Relaxed structures from a DFT study of AlH2(CH2CHCH2) adsorbed on Al/Co-terminated CoAl(110)

They can include metastable forms and reference structures, such as a clean host or a free molecule. Learned potentials proposed many of the starting structures, and made any amorphous part.

A slab (Al33C3Co32H7), relaxed in rev-vdW-DF2 with the first 32 atoms held:
75
Lattice="9.8332 0 0 -3.2777 9.2708 0 0 0 22.5" pbc="T T F"
Al 0 0 6
Co 2.458 0 6
Al 4.917 0 6
Co 7.375 0 6
Co -0.819 2.318 6
Al 1.639 2.318 6
Co 4.097 2.318 6
Al 6.555 2.318 6
Al -1.639 4.635 6
Co 0.819 4.635 6
Al 3.278 4.635 6
Co 5.736 4.635 6
Co -2.458 6.953 6
Al 0 6.953 6
Co 2.458 6.953 6
Al 4.917 6.953 6
Co 0.819 1.159 8.007
Al 3.278 1.159 8.007
Co 5.736 1.159 8.007
Al 8.194 1.159 8.007
Al 0 3.477 8.007
Co 2.458 3.477 8.007
Al 4.917 3.477 8.007
Co 7.375 3.477 8.007
Co -0.819 5.794 8.007
Al 1.639 5.794 8.007
Co 4.097 5.794 8.007
Al 6.555 5.794 8.007
Al -1.639 8.112 8.007
Co 0.819 8.112 8.007
Al 3.278 8.112 8.007
Co 5.736 8.112 8.007
Al 0.002 0 9.986
Co 7.374 0.012 10
Al 1.621 2.321 10.025
Co 4.094 2.308 10.026
Co 8.999 2.319 9.987
Co 0.832 4.632 10.006
Al 3.279 4.636 10.013
Co 5.73 4.631 9.995
Al 8.189 4.64 10.006
Al 4.934 6.948 10.014
Co -2.449 6.956 9.99
Al 0.002 6.958 10.04
Co 2.449 6.953 10.002
Co -0.81 9.268 10.009
Al 1.648 9.266 10.013
Al 6.548 2.312 10.051
Co 7.369 3.522 11.947
Co -0.848 5.782 11.94
Co 4.093 5.781 11.933
Co 5.784 8.162 11.923
Co 0.781 1.15 11.954
Co 2.448 3.518 12.038
Al 3.38 8.07 12.02
Co 0.884 8.162 12.037
Co 5.675 1.078 12.09
Al 3.235 1.176 12.057
Al 8.174 1.184 12.129
Al -0.035 3.478 12.091
Al 4.924 3.465 12.084
Al 1.606 5.809 12.115
Al 6.54 5.827 12.138
Al -1.625 8.117 12.122
H 2.68 3.802 13.527
C 4.553 0.269 13.698
H 1.053 8.38 13.728
C 5.955 0.511 14.005
Al 1.769 2.121 13.975
H 3.287 8.9 14.264
C 3.469 1.009 14.483
H 6.187 1.349 14.672
H 2.971 0.276 15.145
H 3.961 1.764 15.122
H 1.075 2.492 15.362

A slab (Al33C3Co32H7), relaxed in rev-vdW-DF2 with the first 32 atoms held:
75
Lattice="9.8332 0 0 -3.2777 9.2708 0 0 0 22.5" pbc="T T F"
Al 0 0 6
Co 2.458 0 6
Al 4.917 0 6
Co 7.375 0 6
Co -0.819 2.318 6
Al 1.639 2.318 6
Co 4.097 2.318 6
Al 6.555 2.318 6
Al -1.639 4.635 6
Co 0.819 4.635 6
Al 3.278 4.635 6
Co 5.736 4.635 6
Co -2.458 6.953 6
Al 0 6.953 6
Co 2.458 6.953 6
Al 4.917 6.953 6
Co 0.819 1.159 8.007
Al 3.278 1.159 8.007
Co 5.736 1.159 8.007
Al 8.194 1.159 8.007
Al 0 3.477 8.007
Co 2.458 3.477 8.007
Al 4.917 3.477 8.007
Co 7.375 3.477 8.007
Co -0.819 5.794 8.007
Al 1.639 5.794 8.007
Co 4.097 5.794 8.007
Al 6.555 5.794 8.007
Al -1.639 8.112 8.007
Co 0.819 8.112 8.007
Al 3.278 8.112 8.007
Co 5.736 8.112 8.007
Al 4.916 0.001 10.023
Co 7.369 0.006 9.995
Al 1.646 2.313 10.01
Co 4.104 2.316 9.994
Al 6.551 2.311 10.028
Co 8.997 2.327 10.007
Al -1.637 4.634 10.035
Co 0.804 4.649 10.007
Al 3.279 4.637 10.004
Co 5.754 4.619 10.01
Co -2.438 6.942 10.01
Al 0.005 6.959 10.029
Co 2.45 6.956 9.996
Al 4.908 6.959 10.013
Co -0.816 9.265 9.994
Al 6.555 9.269 10.004
Co 0.817 1.137 11.925
Co 2.478 3.487 11.924
Co 4.064 5.794 11.933
Co 5.725 8.143 11.933
Co 5.723 1.154 11.954
Al 6.478 5.849 12.045
Co 0.82 8.125 11.954
Al 3.265 1.169 12.136
Al 8.207 1.157 12.111
Al 0.06 3.434 12.062
Al 4.896 3.494 12.122
Co 7.359 3.47 12.077
Co -0.816 5.81 12.079
Al 1.646 5.781 12.117
Al -1.663 8.124 12.119
Al 3.28 8.11 12.146
H 7.207 2.964 13.518
H -0.438 6.157 13.524
Al 8.129 4.68 13.923
H 1.165 2.241 15.326
H -0.648 1.842 15.448
C 0.146 2.594 15.485
C -0.115 3.892 15.747
H 0.731 4.59 15.765
C -1.467 4.498 15.876
H 7.614 3.805 16.279
H -1.476 5.443 16.43

A slab (Al33C3Co32H7), relaxed in rev-vdW-DF2 with the first 32 atoms held:
75
Lattice="9.8332 0 0 -3.2777 9.2708 0 0 0 22.5" pbc="T T F"
Al 0 0 6
Co 2.458 0 6
Al 4.917 0 6
Co 7.375 0 6
Co -0.819 2.318 6
Al 1.639 2.318 6
Co 4.097 2.318 6
Al 6.555 2.318 6
Al -1.639 4.635 6
Co 0.819 4.635 6
Al 3.278 4.635 6
Co 5.736 4.635 6
Co -2.458 6.953 6
Al 0 6.953 6
Co 2.458 6.953 6
Al 4.917 6.953 6
Co 0.819 1.159 8.007
Al 3.278 1.159 8.007
Co 5.736 1.159 8.007
Al 8.194 1.159 8.007
Al 0 3.477 8.007
Co 2.458 3.477 8.007
Al 4.917 3.477 8.007
Co 7.375 3.477 8.007
Co -0.819 5.794 8.007
Al 1.639 5.794 8.007
Co 4.097 5.794 8.007
Al 6.555 5.794 8.007
Al -1.639 8.112 8.007
Co 0.819 8.112 8.007
Al 3.278 8.112 8.007
Co 5.736 8.112 8.007
Co 7.351 0.012 10.024
Co -0.806 2.307 10.032
Al 1.619 2.325 10.031
Co 4.125 2.321 9.975
Al 6.561 2.321 10.038
Al -1.635 4.644 10.028
Co 0.82 4.639 9.997
Al 3.289 4.646 9.997
Co 5.748 4.629 9.991
Al -0.005 6.935 9.993
Al 4.915 6.945 10.004
Co -2.458 6.955 9.993
Co 2.445 6.958 10.003
Co -0.837 9.26 9.993
Al 1.645 9.264 10.025
Al 9.826 0.009 10.052
Al 3.222 1.224 11.88
Co 2.497 3.529 11.91
Co 7.404 3.488 11.95
Co 4.12 5.782 11.94
Co 5.7 8.063 11.93
Co -0.781 5.833 11.984
Al -1.683 8.126 12.048
Co 0.8 8.072 11.998
Co 5.716 1.148 12.12
Al 8.201 1.138 12.08
Al 0.019 3.498 12.114
Al 4.928 3.495 12.118
Al 1.693 5.776 12.126
Al 3.286 8.056 12.131
Co 0.856 1.154 12.194
Al 6.569 5.787 12.153
H -0.17 7.137 12.962
H 5.748 1.503 13.642
Al 4.466 0.106 13.853
C 1.533 0.568 14.196
C 0.465 1.52 14.181
H -2.071 8.805 14.39
H 9.307 1.171 14.495
H 0.695 2.524 14.558
C 2.879 0.869 14.859
H 3.044 1.961 14.907
H 2.818 0.503 15.901

A slab (Al33C3Co32H7), relaxed in rev-vdW-DF2 with the first 32 atoms held:
75
Lattice="9.8332 0 0 -3.2777 9.2708 0 0 0 22.5" pbc="T T F"
Al 0 0 6
Co 2.458 0 6
Al 4.917 0 6
Co 7.375 0 6
Co -0.819 2.318 6
Al 1.639 2.318 6
Co 4.097 2.318 6
Al 6.555 2.318 6
Al -1.639 4.635 6
Co 0.819 4.635 6
Al 3.278 4.635 6
Co 5.736 4.635 6
Co -2.458 6.953 6
Al 0 6.953 6
Co 2.458 6.953 6
Al 4.917 6.953 6
Co 0.819 1.159 8.007
Al 3.278 1.159 8.007
Co 5.736 1.159 8.007
Al 8.194 1.159 8.007
Al 0 3.477 8.007
Co 2.458 3.477 8.007
Al 4.917 3.477 8.007
Co 7.375 3.477 8.007
Co -0.819 5.794 8.007
Al 1.639 5.794 8.007
Co 4.097 5.794 8.007
Al 6.555 5.794 8.007
Al -1.639 8.112 8.007
Co 0.819 8.112 8.007
Al 3.278 8.112 8.007
Co 5.736 8.112 8.007
Co 2.466 -0.001 10.015
Al 4.905 0.002 10.046
Al 9.816 0.005 10.022
Co -0.817 2.317 9.99
Al 1.637 2.312 10.023
Co 4.074 2.328 10.029
Al 6.558 2.314 10.008
Al -1.637 4.635 10.034
Co 0.827 4.624 10
Al 3.295 4.628 10.016
Co 5.732 4.646 10.008
Co -2.454 6.945 10.004
Al -0.008 6.963 10.001
Co 2.464 6.962 9.996
Al 4.923 6.96 9.99
Co 4.089 9.267 9.994
Co 0.808 1.178 11.949
Co 7.381 3.435 11.948
Al 1.644 5.783 11.929
Co 5.761 1.182 11.951
Co 4.117 5.828 12.012
Co -0.813 5.893 12.019
Co 5.674 8.059 11.969
Al 3.305 1.137 12.12
Al -0.031 3.492 12.059
Co 2.458 3.471 12.088
Al 4.976 3.461 12.104
Al 6.594 5.753 12.095
Co 0.751 8.036 12.077
Al -1.752 8.177 12.054
Al 3.223 8.152 12.069
Al 8.2 1.136 12.16
H 4.771 7.019 12.972
H 2.112 3.272 13.59
C 0.381 6.565 13.642
H -0.774 6.325 13.677
H 0.575 7.713 13.802
Al 3.241 4.802 13.87
C 0.976 5.757 14.647
H 0.399 4.853 14.881
C 2.243 5.875 15.328
H 2.721 6.864 15.311
H 2.275 5.402 16.316

A slab (Al33C3Co32H7), relaxed in rev-vdW-DF2 with the first 32 atoms held:
75
Lattice="9.8332 0 0 -3.2777 9.2708 0 0 0 22.5" pbc="T T F"
Al 0 0 6
Co 2.458 0 6
Al 4.917 0 6
Co 7.375 0 6
Co -0.819 2.318 6
Al 1.639 2.318 6
Co 4.097 2.318 6
Al 6.555 2.318 6
Al -1.639 4.635 6
Co 0.819 4.635 6
Al 3.278 4.635 6
Co 5.736 4.635 6
Co -2.458 6.953 6
Al 0 6.953 6
Co 2.458 6.953 6
Al 4.917 6.953 6
Co 0.819 1.159 8.007
Al 3.278 1.159 8.007
Co 5.736 1.159 8.007
Al 8.194 1.159 8.007
Al 0 3.477 8.007
Co 2.458 3.477 8.007
Al 4.917 3.477 8.007
Co 7.375 3.477 8.007
Co -0.819 5.794 8.007
Al 1.639 5.794 8.007
Co 4.097 5.794 8.007
Al 6.555 5.794 8.007
Al -1.639 8.112 8.007
Co 0.819 8.112 8.007
Al 3.278 8.112 8.007
Co 5.736 8.112 8.007
Al 0.001 -0.001 10.023
Co 2.455 0.006 9.994
Al 4.918 0.001 10.004
Co -0.811 2.315 9.996
Al 1.635 2.312 10.029
Co 4.077 2.329 10.009
Al 6.564 2.312 10.013
Co 0.835 4.622 10.007
Al 3.276 4.637 10.036
Al 8.194 4.634 10.004
Co 5.718 4.651 10.011
Co 2.474 6.943 10.007
Al -0.007 6.958 10.01
Al 4.921 6.959 10.029
Co 7.368 6.954 9.994
Co 4.103 9.265 9.995
Co 5.748 1.127 11.933
Co 7.409 3.477 11.933
Co -0.838 5.784 11.924
Co 0.823 8.132 11.924
Co 0.819 1.145 11.954
Al 4.996 3.421 12.044
Co 5.75 8.117 11.954
Al 3.303 1.145 12.12
Al 8.193 1.16 12.146
Al -0.006 3.489 12.116
Co 2.457 3.46 12.078
Al 1.579 5.835 12.064
Co 4.114 5.8 12.078
Al 6.577 5.776 12.122
Al -1.625 8.102 12.136
Al 3.266 8.113 12.111
H 2.071 3.12 13.523
H 4.249 6.317 13.517
Al 3.351 4.584 13.923
H 0.381 6.854 15.333
H 2.171 7.352 15.423
C 1.419 6.559 15.483
H 0.947 4.54 15.806
C 1.754 5.282 15.765
C 3.137 4.75 15.881
H 3.857 5.484 16.268
H 3.204 3.809 16.437
